Relaxed structures from a DFT study of a 4-layer stack of WSe2 in AbA BcB AbA BaB stacking; sites lettered from the bottom, anions in capitals

They can include metastable forms, forms that only their symmetry keeps from distorting, and reference structures, such as a clean host or a free molecule. Many lattices were held, and may come from another functional.

A free-standing sheet (8 Se and 4 W atoms), relaxed in r2SCAN+rVV10:
12
Lattice="2.8606 -1.6516 0 2.8606 1.6516 0 0 0 37" pbc="T T F"
Se 0 0 6.92
W 1.907 0 8.587
Se 0 0 10.255
Se 1.907 0 13.532
W 3.814 0 15.199
Se 1.907 0 16.867
Se 0 0 20.139
W 1.907 0 21.807
Se 0 0 23.475
Se 1.907 0 26.738
W 0 0 28.407
Se 1.907 0 30.074

A free-standing sheet (8 Se and 4 W atoms), relaxed in rev-vdW-DF2:
12
Lattice="2.857 -1.6495 0 2.857 1.6495 0 0 0 38" pbc="T T F"
Se 0 0 7.476
W 1.905 0 9.162
Se 0 0 10.851
Se 1.905 0 14.034
W 3.809 0 15.721
Se 1.905 0 17.409
Se 0 0 20.593
W 1.905 0 22.282
Se 0 0 23.97
Se 1.905 0 27.146
W 0 0 28.835
Se 1.905 0 30.521

A free-standing sheet (8 Se and 4 W atoms), relaxed in optB86b-vdW:
12
Lattice="2.855 -1.6483 0 2.855 1.6483 0 0 0 38" pbc="T T F"
Se 0 0 7.452
W 1.903 0 9.138
Se 0 0 10.828
Se 1.903 0 14.025
W 3.807 0 15.714
Se 1.903 0 17.402
Se 0 0 20.601
W 1.903 0 22.29
Se 0 0 23.979
Se 1.903 0 27.168
W 0 0 28.858
Se 1.903 0 30.545

A free-standing sheet (8 Se and 4 W atoms), relaxed in LDA:
12
Lattice="2.8167 -1.6262 0 2.8167 1.6262 0 0 0 37" pbc="T T F"
Se 0 0 7.189
W 1.878 0 8.859
Se 0 0 10.533
Se 1.878 0 13.614
W 3.756 0 15.286
Se 1.878 0 16.959
Se 0 0 20.048
W 1.878 0 21.721
Se 0 0 23.394
Se 1.878 0 26.46
W 0 0 28.134
Se 1.878 0 29.804
